Relaxed structures: amorphous Si81Al10Ca9 oxynitride with 33% N

A learned potential made each cell by melting and quenching, and DFT then relaxed it at 0 K.

A cell of the glass, with its volume free (Al4Ca3N20O41Si31), relaxed in r2SCAN+rVV10:
99
Lattice="10.9195 0 0 0 10.9195 0 0 0 10.9195" pbc="T T T"
Ca 4.44 5.022 0.017
Si 2.111 1.81 0.369
Al 8.494 2.256 0.39
Si 10.894 3.992 0.414
O 1.485 9.047 0.433
Si 6.938 6.715 0.661
O 2.788 6.827 0.741
Si 3.037 8.526 0.678
N 6.906 8.874 0.691
O 3.481 2.401 1.036
O 6.566 5.02 0.978
O 0.508 5.345 1.172
O 10.047 2.871 1.26
O 1.357 1.16 1.637
Ca 9.782 7.417 1.765
O 7.379 0.268 1.941
Si 1.888 5.967 1.89
O 2.888 4.679 2.139
O 3.687 8.832 2.105
N 7.734 2.761 2.197
O 7.443 6.883 2.218
Si 7.03 9.597 2.211
Si 6.641 4.044 2.312
Si 3.603 3.218 2.45
O 5.161 3.447 2.502
Al 9.662 2.98 3.046
O 8.408 9.118 3.023
N 1.243 6.931 3.067
Si 7.6 1.343 3.153
Si 1.47 1.53 3.212
O 9.452 4.687 3.435
Si 4.493 8.439 3.489
N 5.849 9.565 3.531
O 0.351 2.574 3.593
N 2.972 2.301 3.72
O 6.837 4.855 3.693
Si 6.662 6.486 3.664
N 5.085 6.922 3.68
O 9.096 1.38 3.792
O 1.446 0.008 3.895
O 6.631 0.982 4.418
Si 0.343 7.229 4.373
N 10.371 8.596 4.511
N 8.068 6.906 4.639
Si 8.687 8.5 4.573
O 3.28 8.847 4.571
Si 9.096 5.52 4.77
Si 2.429 10.148 4.96
Si 6.45 10.341 4.965
Ca 10.247 10.903 5.223
O 10.61 6.051 5.262
Si 3.102 1.965 5.413
N 3.552 0.337 5.589
N 7.97 9.646 5.654
O 1.488 1.828 5.797
O 8.524 4.614 5.98
O 1.306 9.719 6.111
O 3.898 2.822 6.513
N 5.778 10.199 6.541
O 10.843 3.71 6.675
Si 0.628 2.326 7.037
Si 4.263 10.727 7.054
Si 9.446 4.292 7.258
O 10.463 1.155 7.411
O 1.244 7.45 7.449
Si 7.261 9.887 7.397
Si 1.637 9.053 7.575
O 8.114 0.32 7.792
O 6.018 3.016 7.923
N 3.158 9.691 7.931
Si 4.458 2.607 8.1
N 8.703 3.01 8.116
O 1.62 2.518 8.237
N 9.822 5.758 8.175
N 4.364 0.875 8.417
Si 9.143 1.386 8.44
Si 0.489 6.389 8.475
O 1.509 5.178 8.79
O 0.653 9.596 8.779
Si 7.223 3.417 8.888
N 7.07 9.025 8.851
O 7.391 5.037 9.055
N 3.761 3.649 9.219
Si 2.11 3.721 9.199
Si 3.46 10.642 9.401
Si 8.814 5.656 9.597
O 0.309 7.258 9.856
O 9.31 1.247 10.046
O 2.384 0.639 10.218
Al 5.699 8.686 10.167
Si 0.355 8.862 10.204
O 7.122 2.738 10.342
Al 8.234 8.754 10.279
O 9.631 4.491 10.444
N 4.008 9.357 10.428
N 1.319 3.214 10.662
O 5.575 6.941 10.656
N 8.412 6.892 10.662
O 9.841 9.241 10.819

A cell of the glass, with its volume free (Al4Ca4N20O40Si30), relaxed in r2SCAN+rVV10:
98
Lattice="10.5088 0 0 0 10.5088 0 0 0 10.5088" pbc="T T T"
Ca 8.201 3.217 0.217
N 6.695 10.159 0.224
N 10.264 2.092 0.339
Si 2.997 0.575 0.436
Si 8.363 9.747 0.371
Ca 0.99 8.535 0.488
O 2.528 6.638 0.604
N 8.675 7.983 0.567
O 7.651 5.462 0.689
O 3.966 4.291 0.879
O 3.744 9.863 1.232
O 1.163 4.082 1.334
O 2.346 1.734 1.368
Si 0.867 2.494 1.497
O 0.123 6.34 1.541
O 5.359 1.473 1.58
Si 1.628 5.605 1.553
Al 5.438 10.233 1.619
O 9.265 10.299 1.653
Si 9.32 7.245 2.027
O 6.649 3.704 2.115
Ca 4.025 7.581 2.085
O 7.925 1.741 2.241
Al 6.906 5.39 2.315
Si 4.07 4.546 2.417
O 2.095 8.328 2.529
Si 6.395 2.208 2.577
O 5.23 5.712 2.73
Si 9.211 0.949 2.816
N 2.691 5.517 2.92
O 10.131 8.366 2.866
N 0.07 2.042 3.01
N 8.117 6.6 3.005
O 5.575 9.184 3.03
O 4.104 3.169 3.306
Si 1.048 8.194 3.684
N 5.99 1.601 4.124
O 3.319 0.59 4.221
N 8.717 0.314 4.371
Si 4.268 1.927 4.351
Si 0.195 2.826 4.552
O 1.217 4.068 4.641
Si 2.227 5.366 4.559
N 1.037 6.709 4.636
Si 7.845 7.145 4.588
Si 5.427 8.796 4.625
N 1.031 9.543 4.735
N 6.183 7.287 4.849
O 9.194 3.347 4.934
O 6.686 4.457 4.874
Si 7.126 0.766 5.132
O 3.802 8.797 5.076
Si 9.824 9.719 5.221
N 9.172 8.092 5.282
Si 2.654 10.013 5.29
O 8.673 5.812 5.416
N 3.655 5.15 5.548
Al 5.479 5.668 5.482
O 0.741 1.767 5.636
Si 10.148 6.69 5.596
N 6.35 9.829 5.619
Si 8.072 4.248 5.676
O 3.695 2.412 5.751
O 7.267 1.662 6.475
Si 3.728 3.762 6.646
N 9.986 10.265 6.824
Si 0.796 0.868 6.957
O 0.03 5.981 6.964
N 2.346 10.503 6.999
O 6.172 5.858 7.093
Si 6.408 9.31 7.245
O 5.289 3.467 7.262
O 7.924 3.875 7.252
Si 6.734 2.756 7.603
O 5.278 8.205 7.564
O 7.876 8.798 7.743
O 2.764 3.74 7.879
O 5.999 0.071 8.078
Si 9.336 9.401 8.112
Si 5.58 6.749 8.245
O 0.441 1.697 8.277
Si 10.401 6.501 8.47
O 10.317 8.131 8.476
Si 2.85 10.121 8.657
O 4.286 6.057 8.908
O 2.896 8.513 8.998
N 6.601 2.29 9.244
O 9.042 5.967 9.162
O 1.231 6.102 9.172
Al 2.804 6.78 9.352
Si 5.908 0.735 9.538
Ca 4.241 3.438 9.469
O 6.596 7.078 9.478
N 9.336 10.319 9.546
N 4.07 0.719 9.56
Si 0.146 0.977 9.716
N 1.652 0.065 9.926
Si 7.97 6.666 10.173

A cell of the glass, with its volume free (Al4Ca3N20O41Si31), relaxed in r2SCAN+rVV10:
99
Lattice="10.8437 0 0 0 10.8437 0 0 0 10.8437" pbc="T T T"
Al 6.778 2.815 0.319
O 5.339 1.866 0.409
O 2.917 6.264 0.366
N 8.483 8.405 0.51
Ca 7.075 10.311 0.5
Si 3.783 2.214 0.632
O 8.014 1.597 0.737
N 0.043 1.894 0.67
N 3.774 3.996 0.716
N 5.42 6.473 0.725
N 3.971 9.136 0.689
O 1.332 10.435 0.774
O 0.943 4.355 0.97
Si 2.395 4.957 1.268
Si 4.263 7.544 1.308
Si 8.695 4.525 1.423
O 7.086 4.138 1.516
O 9.1 6.049 1.579
O 0.014 8.156 1.733
O 3.276 1.252 1.807
Si 9.275 7.658 1.796
Si 0.328 3.123 1.899
Al 3.024 10.368 1.915
Si 0.433 9.696 2.079
O 9.924 10.502 2.458
N 9.649 3.62 2.552
O 6.826 10.235 2.701
O 2.502 5.132 2.876
Ca 5.219 5.083 2.872
N 4.009 7.277 2.898
O 1.751 9.753 2.996
O 1.399 2.839 3.088
O 4.178 10.015 3.304
Al 8.435 10.841 3.326
O 8.88 7.867 3.419
O 7.967 1.647 3.478
Si 8.859 2.888 3.873
Si 5.744 10.235 3.924
Si 2.403 3.861 3.953
Si 3.934 8.454 4.017
O 3.956 3.41 4.087
O 7.849 4.001 4.647
N 5.533 8.684 4.715
O 0.083 8.751 4.844
O 5.787 0.594 4.945
O 10.01 2.291 4.86
Si 9.303 8.498 4.897
N 8.379 9.959 4.943
O 2.799 8.344 5.175
O 1.81 4.229 5.386
Ca 4.52 2.11 5.818
Si 1.367 8.733 5.835
Si 7.627 4.027 6.267
Si 5.64 8.58 6.342
N 9.1 7.608 6.41
Si 8.066 10.654 6.446
Si 9.946 1.996 6.453
O 1.58 10.138 6.615
O 6.036 3.806 6.771
N 9.614 0.343 6.969
N 8.538 2.828 6.966
Al 1.079 4.145 6.978
O 7.979 5.391 6.99
N 5.922 7.054 6.968
O 0.998 7.705 7.027
O 0.409 2.535 7.131
O 7.049 9.384 7.086
O 4.739 9.757 7.116
O 10.761 5.393 7.249
Si 7.701 6.954 7.202
Si 10.467 6.943 7.436
N 6.972 0.853 7.524
O 2.747 1.265 7.599
Si 5.962 10.451 7.965
Si 1.959 10.739 8.049
O 2.227 3.921 8.298
Si 7.845 2.137 8.361
O 4.475 2.717 8.412
Si 5.647 3.829 8.422
Si 9.853 0.13 8.658
Si 2.874 2.52 8.673
Si 5.769 6.871 8.737
N 7.446 7.297 8.907
O 10.039 7.34 8.979
O 2.917 9.861 9.029
N 0.644 0.241 9.111
N 5.098 5.3 9.115
O 8.931 9.689 9.111
O 4.581 7.867 9.202
N 9.132 1.525 9.304
N 6.905 3.16 9.31
O 5.535 10.243 9.521
Si 8.764 8.104 9.728
Si 4.146 9.274 9.861
N 2.616 1.813 10.229
Si 1.169 0.921 10.634
Si 4.446 5.424 10.723
Si 9.354 2.188 10.834
O 9.134 3.828 10.841

A cell of the glass, with its volume free (Al4Ca3N20O41Si31), relaxed in r2SCAN+rVV10:
99
Lattice="10.7379 0 0 0 10.7379 0 0 0 10.7379" pbc="T T T"
N 1.027 1.001 0.088
O 3.108 7.074 0.083
N 7.805 6.509 0.261
O 1.437 4.91 0.447
O 3.802 9.367 0.406
O 9.226 0.144 0.509
O 5.301 6.505 0.519
O 5.886 0.28 0.901
Si 10.552 7.76 0.983
O 3.231 3.136 1.184
N 1.062 8.949 1.168
Al 4.321 7.749 1.319
Si 9.153 3.84 1.426
O 9.152 8.429 1.43
O 8.568 2.313 1.456
Al 1.133 0.097 1.693
Si 7.834 7.521 1.681
O 6.439 8.494 1.733
Si 9.001 0.788 2.003
Si 1.08 5.098 2.04
N 0.515 6.696 2.14
O 7.979 4.595 2.25
Si 6.437 10.146 2.238
N 10.62 3.831 2.323
O 5.3 4.677 2.456
O 2.626 0.094 2.603
Al 3.744 3.896 2.726
Si 1.549 7.964 2.715
N 10.529 0.948 2.772
N 3.278 8.095 2.766
O 2.407 5.012 2.93
N 7.874 10.645 2.871
Si 6.678 4.326 3.184
O 8.169 7.036 3.217
O 5.12 10.102 3.187
Si 0.339 2.479 3.271
Si 3.556 9.709 3.254
O 6.639 2.756 3.669
N 0.874 8.653 4.082
N 4.031 2.952 4.315
N 1.268 2.762 4.507
O 6.879 5.253 4.506
Ca 9.224 9.353 4.603
Si 5.535 2.441 4.825
Si 8.057 6.346 4.766
O 3.308 9.672 4.94
Si 2.683 2.68 5.315
Si 1.769 8.857 5.446
O 9.297 5.463 5.517
N 5.595 0.851 5.57
N 7.879 7.655 5.746
Si 4.172 0.04 5.993
N 2.848 1.123 6.112
O 6.19 3.079 6.242
O 2.413 7.596 6.261
O 2.732 3.695 6.644
N 0.899 9.814 6.567
O 8.181 1.064 6.703
Si 6.617 1.544 6.839
O 0.085 1.628 6.808
Si 1.394 0.672 6.9
O 8.821 3.442 7.124
Si 9.492 4.907 7.054
O 4.644 9.674 7.067
Si 8.229 7.55 7.382
Si 9.37 1.956 7.52
O 0.302 4.592 7.478
O 9.659 8.354 7.494
Si 1.825 4.245 7.875
Si 2.632 7.334 7.853
Si 0.256 9.073 8.05
O 6.93 8.261 8.107
O 2.448 5.736 8.157
N 8.756 6.007 8.231
Si 5.394 8.782 8.213
Ca 5.228 3.747 8.339
O 1.919 0.576 8.423
O 6.145 1.67 8.359
N 4.206 7.581 8.52
N 1.582 8.298 8.765
O 5.852 5.826 9.09
N 9.41 1.776 9.156
N 2.157 3.164 9.249
O 10.402 10.026 9.179
O 5.574 9.872 9.411
Si 2.201 1.491 9.709
Si 4.337 6.382 9.789
Si 10.24 0.65 10.041
O 3.895 4.811 10.004
Si 9.117 5.983 9.961
O 3.759 1.07 10.136
Ca 7.351 1.805 10.254
O 10.33 7.027 10.288
O 6.608 3.907 10.533
Al 2.232 8.571 10.454
Si 6.499 5.491 10.576
Si 4.717 10.589 10.556
Si 2.659 3.999 10.69
O 9.425 4.519 10.69

A cell of the glass, with its volume free (Al3Ca4N21O41Si32), relaxed in r2SCAN+rVV10:
101
Lattice="10.8107 0 0 0 10.8107 0 0 0 10.8107" pbc="T T T"
N 1.352 1.169 0.509
N 9.348 1.54 0.516
Si 2.453 5.834 0.571
Si 9.318 8.888 0.641
O 0.216 3.641 0.743
Si 2.849 0.496 0.867
O 3.244 4.417 1.016
Si 0.079 2.029 1.143
Si 7.902 2.305 1.11
O 2.94 9.656 1.119
Al 0.036 6.565 1.156
Si 6.629 10.196 1.255
N 6.661 1.135 1.379
O 5.588 5.648 1.362
O 8.098 9.443 1.504
O 10.433 8.372 1.741
O 1.709 6.57 1.767
Si 4.524 4.599 2.064
N 3.872 0.782 2.25
N 5.578 9.309 2.254
Si 3.984 9.803 2.418
Si 5.393 1.514 2.534
N 8.172 3.273 2.517
N 5.399 3.275 2.572
N 9.756 6.113 2.597
O 10.777 2.124 2.73
Si 8.953 4.709 3.189
O 3.96 5.647 3.184
O 0.996 10.66 3.189
Si 9.978 7.709 3.326
Ca 6.49 7.347 3.39
Si 6.789 3.551 3.61
O 3.122 9.14 3.676
O 7.417 5.144 3.789
N 6.147 0.952 3.904
Si 0.342 1.147 3.942
O 8.651 8.291 3.963
O 0.547 8.185 4.122
Si 1.588 9.452 4.113
O 9.891 4.059 4.35
O 1.497 5.016 4.436
O 3.619 3.588 4.509
Si 3.113 5.14 4.467
Ca 7.919 10.39 4.669
O 9.891 0.706 4.84
N 1.315 2.256 4.932
Si 0.504 3.862 5.035
N 6.438 3.165 5.258
Si 5.827 1.468 5.433
O 5.796 7.506 5.427
Si 2.969 2.474 5.461
O 1.616 10.292 5.546
O 3.543 6.073 5.666
N 3.984 1.149 5.778
Si 4.963 6.541 6.346
N 6.904 0.744 6.509
O 8.38 4.887 6.525
Si 2.908 10.767 6.49
Si 6.947 4.162 6.553
N 0.252 3.895 6.717
Ca 10.726 1.252 6.834
O 5.751 5.21 6.835
O 3.461 9.292 6.786
O 2.951 3.359 6.895
Al 9.748 4.929 7.568
O 2.152 0.719 7.718
Si 1.667 4.016 7.655
O 4.393 7.038 7.799
O 1.862 5.619 7.859
Si 7.035 1.464 7.983
N 6.975 3.227 8.047
Si 3.548 8.369 8.112
N 10.174 6.724 8.225
Si 1.017 6.709 8.719
O 2.01 8.026 8.684
O 7.673 8.23 8.695
O 8.311 0.902 8.821
O 5.606 1.2 8.771
Ca 4.24 3.003 8.945
O 0.011 1.004 9.024
N 4.711 9.224 8.985
O 9.966 4.081 9.13
Si 8.747 7.045 9.118
N 1.74 3.27 9.199
O 7.918 5.628 9.203
Al 1.753 1.304 9.438
Si 7.109 4.231 9.436
Si 6.267 8.663 9.502
O 5.539 4.804 9.721
Si 4.952 10.79 9.662
Si 9.507 0.653 9.881
Si 0.475 4.106 10.031
N 3.574 0.85 10.154
N 0.984 5.822 10.33
O 9.711 9.873 10.262
O 6.164 7.352 10.439
N 6.402 10.103 10.395
O 3.656 6.548 10.545
O 7.456 3.369 10.73
Si 5.216 6.114 10.664
O 9.241 7.387 10.705

A cell of the glass, with its volume free (Al4Ca4N20O42Si31), relaxed in r2SCAN+rVV10:
101
Lattice="10.8713 0 0 0 10.8713 0 0 0 10.8713" pbc="T T T"
Ca 6.226 6.682 0.05
Si 8.237 3.63 0.084
Si 4.376 9.482 0.312
N 4.902 0.206 0.448
O 2.437 4.628 0.531
O 0.161 8.852 0.456
Ca 9.779 6.487 0.826
O 5.948 2.389 0.855
N 0.551 2.801 0.934
N 7.497 4.87 0.906
O 8.782 2.332 0.953
N 2.87 9 1.15
O 5.198 8.433 1.37
Si 1.245 8.737 1.622
Si 5.857 1.006 1.706
Si 10.155 1.95 1.688
Si 1.86 3.614 1.671
O 10.667 0.463 1.946
O 1.145 7.088 1.95
O 3.112 2.634 2.07
O 7.31 0.409 2.237
Si 3.874 8.184 2.312
Si 6.963 4.756 2.465
N 3.632 6.539 2.692
N 5.348 4.268 2.935
O 7.103 8.915 2.904
N 1.408 4.525 2.98
Si 1.95 6.089 2.977
N 6.56 6.371 3.004
N 9.309 7.444 3.043
Si 4.317 2.921 3.122
N 5.185 1.47 3.255
O 9.828 2.223 3.335
O 8.207 4.202 3.352
N 0.929 9.33 3.354
Si 4.99 5.848 3.52
Si 7.686 7.539 3.51
Si 7.662 10.287 3.497
Al 10.622 0.425 3.707
O 3.737 9.036 3.692
Si 10.153 8.608 3.926
N 9.263 10.118 4.151
Si 8.725 3.013 4.268
Si 2.388 9.557 4.432
O 1.588 6.475 4.541
O 7.496 2.081 4.628
O 3.621 3.341 4.571
Si 6.062 1.292 4.72
O 6.682 10.646 4.799
O 2.733 0.216 4.888
O 0.545 1.397 4.997
O 4.725 6.135 5.086
Ca 1.036 3.997 5.174
O 7.445 7.889 5.159
O 10.498 7.968 5.437
O 9.58 3.49 5.601
O 8.254 5.527 5.649
Si 1.127 7.415 5.775
Si 1.789 1.035 5.948
N 2.075 8.801 5.92
N 5.108 1.621 6.088
Si 4.036 2.955 6.116
Si 7.625 6.812 6.337
O 2.498 2.407 6.538
Si 8.536 4.291 6.711
Si 4.807 5.968 6.695
Ca 8.359 9.746 6.811
O 4.258 4.403 6.906
O 1.399 6.379 7.019
N 7.199 3.474 7.103
O 1.322 0.142 7.214
O 6.32 6.33 7.155
Al 5.225 0.321 7.445
O 8.607 7.479 7.453
Si 2.201 9.64 7.472
N 4.034 7.259 7.561
O 6.116 9.523 7.577
N 3.76 10.162 7.803
N 8.252 0.985 7.935
O 9.398 5.069 7.888
Si 4.734 8.791 8.136
Si 2.434 6.959 8.214
Si 7.253 2.307 8.253
O 5.763 1.492 8.705
Si 9.146 6.492 8.699
N 1.787 8.479 8.662
N 9.964 9.859 8.733
Si 9.557 0.539 8.819
O 2.794 5.718 9.191
O 1.278 3.629 9.272
O 10.511 6.983 9.411
O 10.383 1.734 9.534
Al 0.159 8.688 9.547
O 7.465 3.036 9.699
O 3.873 3.158 9.77
Si 2.687 4.238 9.849
O 4.794 8.626 9.807
O 8.064 6.643 9.865
Si 0.057 3.114 10.184
Al 5.01 1.905 10.302
O 9.724 4.224 10.401
